Relaxed structures from a DFT study of SiH3 adsorbed on Co/Si-terminated CoSi(100) precovered with 8.5 Cl per nm²

They can include metastable forms and reference structures, such as a clean host or a free molecule. Learned potentials proposed many of the starting structures, and made any amorphous part.

A slab (Cl10Co48H3Si49), relaxed in rev-vdW-DF2 with the first 48 atoms held:
110
Lattice="12.4992 0 0 -3.1248 9.3744 0 0 0 22.5" pbc="T T F"
Co 0 2.219 6
Co 6.25 2.219 6
Co 3.125 5.344 6
Co 9.374 5.344 6
Co 0 8.469 6
Co 6.25 8.469 6
Si 0.983 0 6.055
Si 7.232 0 6.055
Si 4.107 3.125 6.055
Si 10.357 3.125 6.055
Si 0.983 6.25 6.055
Si 7.232 6.25 6.055
Si 4.687 0.58 6.874
Si 10.937 0.58 6.874
Co 2.468 1.562 6.929
Co 8.718 1.562 6.929
Si 1.562 3.704 6.874
Si 7.812 3.704 6.874
Co -0.657 4.687 6.929
Co 5.593 4.687 6.929
Si -1.562 6.829 6.874
Si 4.687 6.829 6.874
Co 2.468 7.812 6.929
Co 8.718 7.812 6.929
Co 4.687 2.468 8.21
Co 10.937 2.468 8.21
Co 1.562 5.593 8.21
Co 7.812 5.593 8.21
Co -1.562 8.718 8.21
Co 4.687 8.718 8.21
Si 0.58 1.562 8.264
Si 6.829 1.562 8.264
Si 3.704 4.687 8.264
Si 9.954 4.687 8.264
Si 0.58 7.812 8.264
Si 6.829 7.812 8.264
Co 5.344 0 9.139
Co 11.594 0 9.139
Si 3.125 0.983 9.084
Si 9.374 0.983 9.084
Co 2.219 3.125 9.139
Co 8.469 3.125 9.139
Si 0 4.107 9.084
Si 6.25 4.107 9.084
Co -0.906 6.25 9.139
Co 5.344 6.25 9.139
Si 3.125 7.232 9.084
Si 9.374 7.232 9.084
Co 0.009 2.229 10.409
Co 6.255 2.211 10.401
Co 9.403 5.345 10.399
Co 3.109 5.357 10.44
Co -0.009 8.465 10.433
Co 6.249 8.452 10.429
Si 4.096 3.107 10.474
Si 10.358 3.103 10.473
Si 0.977 6.24 10.545
Si 7.243 6.244 10.462
Si 4.109 9.345 10.514
Si -2.149 9.365 10.524
Si 4.65 0.565 11.341
Co 2.479 1.539 11.311
Co 8.729 1.522 11.292
Si 1.578 3.704 11.331
Si 7.848 3.661 11.279
Co -0.623 4.623 11.344
Co 5.612 4.622 11.296
Si -1.55 6.792 11.3
Si 4.719 6.782 11.325
Co 8.761 7.773 11.336
Si 10.883 0.519 11.36
Co 2.507 7.788 11.366
Co 7.855 5.563 12.512
Co 10.977 2.431 12.558
Co 4.76 2.49 12.57
Si 6.879 1.535 12.695
Si 0.617 1.554 12.708
Si 3.709 4.708 12.737
Si 0.59 7.87 12.706
Co -1.6 8.613 12.693
Co 4.666 8.614 12.684
Si 9.961 4.657 12.768
Co 1.585 5.661 12.777
Si 6.89 7.733 12.757
Co 8.51 3.042 13.416
Co 2.265 3.101 13.412
Co -0.864 6.105 13.387
Co 5.423 6.091 13.392
Co 2.239 9.309 13.431
Co 8.491 9.255 13.432
Si 6.409 3.967 13.493
Si 0.056 3.912 13.635
Si 9.429 7.024 13.669
Si 3.238 7.104 13.7
Si 9.912 1.399 14.283
Si 3.689 1.467 14.278
Cl 2.092 0.023 14.842
Cl 5.292 9.247 14.796
H -0.939 6.266 14.939
Si 0.761 6.316 14.971
Cl 5.836 4.786 15.417
H 0.855 7.689 15.518
Cl 11.314 0.374 15.657
Cl 5.21 0.626 15.653
Cl 8.851 2.843 15.676
Cl 2.857 2.981 15.678
Cl -0.457 3.461 15.665
Cl 8.989 6.598 15.702
Cl 3.475 6.958 15.85
H 1.168 5.359 16.019

A slab (Cl10Co48H3Si49), relaxed in rev-vdW-DF2 with the first 48 atoms held:
110
Lattice="12.4992 0 0 -3.1248 9.3744 0 0 0 22.5" pbc="T T F"
Co 0 2.219 6
Co 6.25 2.219 6
Co 3.125 5.344 6
Co 9.374 5.344 6
Co 0 8.469 6
Co 6.25 8.469 6
Si 0.983 0 6.055
Si 7.232 0 6.055
Si 4.107 3.125 6.055
Si 10.357 3.125 6.055
Si 0.983 6.25 6.055
Si 7.232 6.25 6.055
Si 4.687 0.58 6.874
Si 10.937 0.58 6.874
Co 2.468 1.562 6.929
Co 8.718 1.562 6.929
Si 1.562 3.704 6.874
Si 7.812 3.704 6.874
Co -0.657 4.687 6.929
Co 5.593 4.687 6.929
Si -1.562 6.829 6.874
Si 4.687 6.829 6.874
Co 2.468 7.812 6.929
Co 8.718 7.812 6.929
Co 4.687 2.468 8.21
Co 10.937 2.468 8.21
Co 1.562 5.593 8.21
Co 7.812 5.593 8.21
Co -1.562 8.718 8.21
Co 4.687 8.718 8.21
Si 0.58 1.562 8.264
Si 6.829 1.562 8.264
Si 3.704 4.687 8.264
Si 9.954 4.687 8.264
Si 0.58 7.812 8.264
Si 6.829 7.812 8.264
Co 5.344 0 9.139
Co 11.594 0 9.139
Si 3.125 0.983 9.084
Si 9.374 0.983 9.084
Co 2.219 3.125 9.139
Co 8.469 3.125 9.139
Si 0 4.107 9.084
Si 6.25 4.107 9.084
Co -0.906 6.25 9.139
Co 5.344 6.25 9.139
Si 3.125 7.232 9.084
Si 9.374 7.232 9.084
Co 0.012 2.225 10.409
Co 6.266 2.229 10.399
Co 9.394 5.346 10.406
Co 3.123 5.351 10.438
Co 6.251 8.44 10.438
Co -0.019 8.462 10.426
Si 4.101 3.12 10.476
Si 10.361 3.107 10.472
Si 0.974 6.232 10.525
Si 7.242 6.249 10.475
Si -2.154 9.362 10.528
Si 4.119 9.353 10.493
Si 4.648 0.576 11.312
Co 2.481 1.538 11.309
Co 8.735 1.529 11.279
Si 1.581 3.688 11.327
Si 7.857 3.683 11.271
Co -0.622 4.623 11.348
Si -1.551 6.79 11.306
Si 4.714 6.777 11.342
Co 2.494 7.798 11.321
Co 8.757 7.77 11.349
Si 10.883 0.512 11.363
Co 5.588 4.669 11.359
Co 7.821 5.579 12.549
Co 10.983 2.427 12.55
Co 4.759 2.475 12.563
Co 4.682 8.599 12.646
Si 0.62 1.541 12.714
Si 6.891 1.53 12.681
Co 1.603 5.634 12.73
Si 0.573 7.891 12.684
Co -1.611 8.612 12.702
Si 3.718 4.669 12.76
Si 9.964 4.684 12.775
Si 6.88 7.722 12.795
Co 8.536 3.046 13.373
Co 2.262 3.08 13.418
Co -0.834 6.123 13.397
Co 8.489 9.246 13.439
Co 2.227 9.342 13.409
Si 6.417 3.896 13.459
Si 3.072 7.212 13.526
Si 0.05 3.897 13.625
Co 5.334 6.07 13.688
Si 9.437 7.026 13.688
Si 3.68 1.435 14.262
Si 9.944 1.412 14.284
Cl 5.294 9.296 14.772
Si 0.853 6.264 14.929
Cl -1.002 9.351 14.867
H -0.835 6.295 14.966
Cl 6.037 4.522 15.475
Cl 3.939 6.714 15.491
H 1.087 7.607 15.522
Cl 5.25 0.593 15.645
Cl 11.333 0.375 15.666
Cl 2.878 2.943 15.686
Cl 8.909 2.854 15.65
Cl -0.435 3.483 15.674
Cl 9.041 6.602 15.733
H 1.346 5.297 15.937

A slab (Cl10Co48H3Si49), relaxed in rev-vdW-DF2 with the first 48 atoms held:
110
Lattice="12.4992 0 0 -3.1248 9.3744 0 0 0 22.5" pbc="T T F"
Co 0 2.219 6
Co 6.25 2.219 6
Co 3.125 5.344 6
Co 9.374 5.344 6
Co 0 8.469 6
Co 6.25 8.469 6
Si 0.983 0 6.055
Si 7.232 0 6.055
Si 4.107 3.125 6.055
Si 10.357 3.125 6.055
Si 0.983 6.25 6.055
Si 7.232 6.25 6.055
Si 4.687 0.58 6.874
Si 10.937 0.58 6.874
Co 2.468 1.562 6.929
Co 8.718 1.562 6.929
Si 1.562 3.704 6.874
Si 7.812 3.704 6.874
Co -0.657 4.687 6.929
Co 5.593 4.687 6.929
Si -1.562 6.829 6.874
Si 4.687 6.829 6.874
Co 2.468 7.812 6.929
Co 8.718 7.812 6.929
Co 4.687 2.468 8.21
Co 10.937 2.468 8.21
Co 1.562 5.593 8.21
Co 7.812 5.593 8.21
Co -1.562 8.718 8.21
Co 4.687 8.718 8.21
Si 0.58 1.562 8.264
Si 6.829 1.562 8.264
Si 3.704 4.687 8.264
Si 9.954 4.687 8.264
Si 0.58 7.812 8.264
Si 6.829 7.812 8.264
Co 5.344 0 9.139
Co 11.594 0 9.139
Si 3.125 0.983 9.084
Si 9.374 0.983 9.084
Co 2.219 3.125 9.139
Co 8.469 3.125 9.139
Si 0 4.107 9.084
Si 6.25 4.107 9.084
Co -0.906 6.25 9.139
Co 5.344 6.25 9.139
Si 3.125 7.232 9.084
Si 9.374 7.232 9.084
Co 0.018 2.219 10.391
Co 6.255 2.237 10.421
Co 9.369 5.341 10.428
Co 3.138 5.351 10.408
Co 0.011 8.464 10.43
Co 6.244 8.452 10.43
Si 4.105 3.122 10.487
Si 10.356 3.117 10.458
Si 0.988 6.249 10.473
Si 7.234 6.217 10.53
Si -2.125 9.365 10.491
Si 4.091 9.358 10.509
Si 10.961 0.54 11.291
Co 2.478 1.545 11.297
Co 8.732 1.489 11.318
Si 1.57 3.669 11.302
Si 7.822 3.676 11.332
Co -0.643 4.649 11.309
Si -1.531 6.793 11.311
Si 4.687 6.835 11.302
Co 2.525 7.772 11.342
Si 4.635 0.53 11.388
Co 5.605 4.672 11.369
Co 8.771 7.765 11.358
Co 10.979 2.451 12.507
Co 1.543 5.558 12.542
Co 4.74 2.466 12.58
Co -1.531 8.693 12.632
Si 0.599 1.582 12.711
Si 6.839 1.56 12.74
Si 10.012 4.598 12.744
Co 7.803 5.539 12.745
Si 6.877 7.777 12.688
Co 4.786 8.724 12.73
Si 3.696 4.699 12.762
Si 0.626 7.765 12.753
Co 8.503 3.016 13.394
Co 2.272 3.085 13.411
Co -0.901 6.118 13.444
Co 5.289 6.233 13.437
Co 2.3 9.253 13.448
Si 9.526 0.927 13.535
Co 8.48 9.281 13.459
Si 3.039 7.053 13.649
Si 9.511 7.185 13.566
Si 0.102 3.981 13.701
Si 6.269 3.985 13.688
Si 3.795 1.509 14.346
Cl 2.269 0.043 14.741
Cl 8.35 6.072 15.024
H 5.341 6.291 15.034
Si 5.264 7.963 14.97
Cl 8.826 1.883 15.413
Cl 11.779 0.018 15.618
Cl -0.412 3.369 15.641
Cl 2.375 6.429 15.583
Cl -1.037 6.494 15.573
H 6.569 8.316 15.588
Cl 5.225 0.499 15.675
Cl 2.874 2.972 15.677
Cl 6.104 3.82 15.8
H 4.21 8.282 15.961

A slab (Cl10Co48H3Si49), relaxed in rev-vdW-DF2 with the first 48 atoms held:
110
Lattice="12.4992 0 0 -3.1248 9.3744 0 0 0 22.5" pbc="T T F"
Co 0 2.219 6
Co 6.25 2.219 6
Co 3.125 5.344 6
Co 9.374 5.344 6
Co 0 8.469 6
Co 6.25 8.469 6
Si 0.983 0 6.055
Si 7.232 0 6.055
Si 4.107 3.125 6.055
Si 10.357 3.125 6.055
Si 0.983 6.25 6.055
Si 7.232 6.25 6.055
Si 4.687 0.58 6.874
Si 10.937 0.58 6.874
Co 2.468 1.562 6.929
Co 8.718 1.562 6.929
Si 1.562 3.704 6.874
Si 7.812 3.704 6.874
Co -0.657 4.687 6.929
Co 5.593 4.687 6.929
Si -1.562 6.829 6.874
Si 4.687 6.829 6.874
Co 2.468 7.812 6.929
Co 8.718 7.812 6.929
Co 4.687 2.468 8.21
Co 10.937 2.468 8.21
Co 1.562 5.593 8.21
Co 7.812 5.593 8.21
Co -1.562 8.718 8.21
Co 4.687 8.718 8.21
Si 0.58 1.562 8.264
Si 6.829 1.562 8.264
Si 3.704 4.687 8.264
Si 9.954 4.687 8.264
Si 0.58 7.812 8.264
Si 6.829 7.812 8.264
Co 5.344 0 9.139
Co 11.594 0 9.139
Si 3.125 0.983 9.084
Si 9.374 0.983 9.084
Co 2.219 3.125 9.139
Co 8.469 3.125 9.139
Si 0 4.107 9.084
Si 6.25 4.107 9.084
Co -0.906 6.25 9.139
Co 5.344 6.25 9.139
Si 3.125 7.232 9.084
Si 9.374 7.232 9.084
Co 0.02 2.218 10.391
Co 6.255 2.234 10.419
Co 9.368 5.338 10.434
Co 3.139 5.352 10.406
Co 0.003 8.464 10.432
Co 6.246 8.454 10.423
Si 4.103 3.117 10.482
Si 10.359 3.117 10.461
Si 7.241 6.223 10.527
Si 0.98 6.252 10.471
Si -2.129 9.354 10.512
Si 4.093 9.358 10.505
Si 10.97 0.541 11.289
Co 2.477 1.536 11.308
Co 8.743 1.481 11.314
Si 1.572 3.664 11.302
Si 7.827 3.657 11.325
Co -0.634 4.645 11.311
Si 4.691 6.844 11.295
Co 2.527 7.771 11.337
Co 8.778 7.772 11.328
Si 4.633 0.527 11.392
Co 5.588 4.68 11.36
Si -1.574 6.785 11.352
Co 10.986 2.46 12.512
Co 1.546 5.559 12.531
Co 4.753 2.474 12.575
Si 0.601 1.585 12.724
Si 6.853 1.555 12.727
Si 9.995 4.623 12.73
Co 7.732 5.477 12.708
Si 0.631 7.75 12.74
Si 6.913 7.755 12.686
Co -1.527 8.676 12.678
Co 4.802 8.72 12.721
Si 3.691 4.706 12.757
Co 8.513 2.997 13.396
Co 2.274 3.099 13.412
Co -0.889 6.112 13.431
Co 5.271 6.232 13.434
Co 2.323 9.258 13.439
Co 8.49 9.293 13.416
Si 9.548 0.911 13.525
Si 3.031 7.053 13.639
Si 0.101 3.991 13.686
Si 6.242 3.977 13.676
Si 9.743 7.472 14.183
Si 3.881 1.603 14.374
Cl 2.402 0.103 14.771
Cl 8.325 6.005 14.899
Si 5.274 7.971 14.941
H 5.317 6.288 15.025
Cl 8.865 1.876 15.423
Cl 2.327 6.481 15.591
Cl -1.236 6.592 15.624
H 6.58 8.285 15.573
Cl 5.315 0.575 15.675
Cl 2.907 3.035 15.69
Cl -0.413 3.433 15.667
Cl 8.895 9.062 15.66
Cl 6.146 3.845 15.804
H 4.24 8.291 15.954

A slab (Cl10Co48Si48), relaxed in rev-vdW-DF2 with the first 48 atoms held:
106
Lattice="12.4992 0 0 -3.1248 9.3744 0 0 0 22.5" pbc="T T F"
Co 0 2.219 6
Co 6.25 2.219 6
Co 3.125 5.344 6
Co 9.374 5.344 6
Co 0 8.469 6
Co 6.25 8.469 6
Si 0.983 0 6.055
Si 7.232 0 6.055
Si 4.107 3.125 6.055
Si 10.357 3.125 6.055
Si 0.983 6.25 6.055
Si 7.232 6.25 6.055
Si 4.687 0.58 6.874
Si 10.937 0.58 6.874
Co 2.468 1.562 6.929
Co 8.718 1.562 6.929
Si 1.562 3.704 6.874
Si 7.812 3.704 6.874
Co -0.657 4.687 6.929
Co 5.593 4.687 6.929
Si -1.562 6.829 6.874
Si 4.687 6.829 6.874
Co 2.468 7.812 6.929
Co 8.718 7.812 6.929
Co 4.687 2.468 8.21
Co 10.937 2.468 8.21
Co 1.562 5.593 8.21
Co 7.812 5.593 8.21
Co -1.562 8.718 8.21
Co 4.687 8.718 8.21
Si 0.58 1.562 8.264
Si 6.829 1.562 8.264
Si 3.704 4.687 8.264
Si 9.954 4.687 8.264
Si 0.58 7.812 8.264
Si 6.829 7.812 8.264
Co 5.344 0 9.139
Co 11.594 0 9.139
Si 3.125 0.983 9.084
Si 9.374 0.983 9.084
Co 2.219 3.125 9.139
Co 8.469 3.125 9.139
Si 0 4.107 9.084
Si 6.25 4.107 9.084
Co -0.906 6.25 9.139
Co 5.344 6.25 9.139
Si 3.125 7.232 9.084
Si 9.374 7.232 9.084
Co 0.006 2.207 10.41
Co 6.255 2.207 10.41
Co 3.148 5.361 10.404
Co 9.398 5.361 10.404
Co -0.001 8.463 10.439
Co 6.249 8.463 10.439
Si 4.106 3.098 10.473
Si 10.356 3.098 10.473
Si 0.99 6.26 10.469
Si 7.239 6.261 10.469
Si -2.142 9.351 10.537
Si 4.107 9.351 10.537
Co 2.482 1.533 11.311
Co 8.731 1.533 11.311
Si 1.585 3.666 11.286
Si 7.834 3.666 11.286
Co -0.642 4.627 11.299
Co 5.608 4.626 11.299
Si -1.53 6.792 11.327
Si 4.72 6.793 11.327
Si 4.636 0.551 11.367
Si 10.886 0.551 11.367
Co 2.509 7.794 11.36
Co 8.758 7.794 11.36
Co 1.578 5.579 12.52
Co 7.827 5.58 12.52
Co 4.751 2.492 12.587
Co 11.001 2.492 12.587
Si 0.63 1.537 12.727
Si 6.88 1.538 12.727
Si 3.688 4.699 12.715
Si 9.938 4.699 12.715
Co -1.601 8.601 12.728
Co 4.649 8.602 12.728
Si 0.621 7.748 12.772
Si 6.871 7.748 12.772
Co 2.251 3.076 13.432
Co 8.5 3.076 13.433
Co -0.881 6.108 13.409
Co 5.369 6.109 13.408
Co 2.227 9.308 13.436
Co 8.477 9.308 13.436
Si 0.136 3.994 13.51
Si 6.385 3.995 13.51
Si 3.143 7.061 13.674
Si 9.392 7.061 13.674
Si 3.659 1.451 14.288
Si 9.908 1.451 14.289
Cl -0.933 9.255 14.875
Cl 5.316 9.256 14.875
Cl -0.527 4.889 15.414
Cl 5.721 4.892 15.413
Cl 5.192 0.67 15.665
Cl 11.441 0.67 15.665
Cl 2.696 2.947 15.689
Cl 8.946 2.948 15.689
Cl 2.747 6.734 15.724
Cl 8.997 6.734 15.723
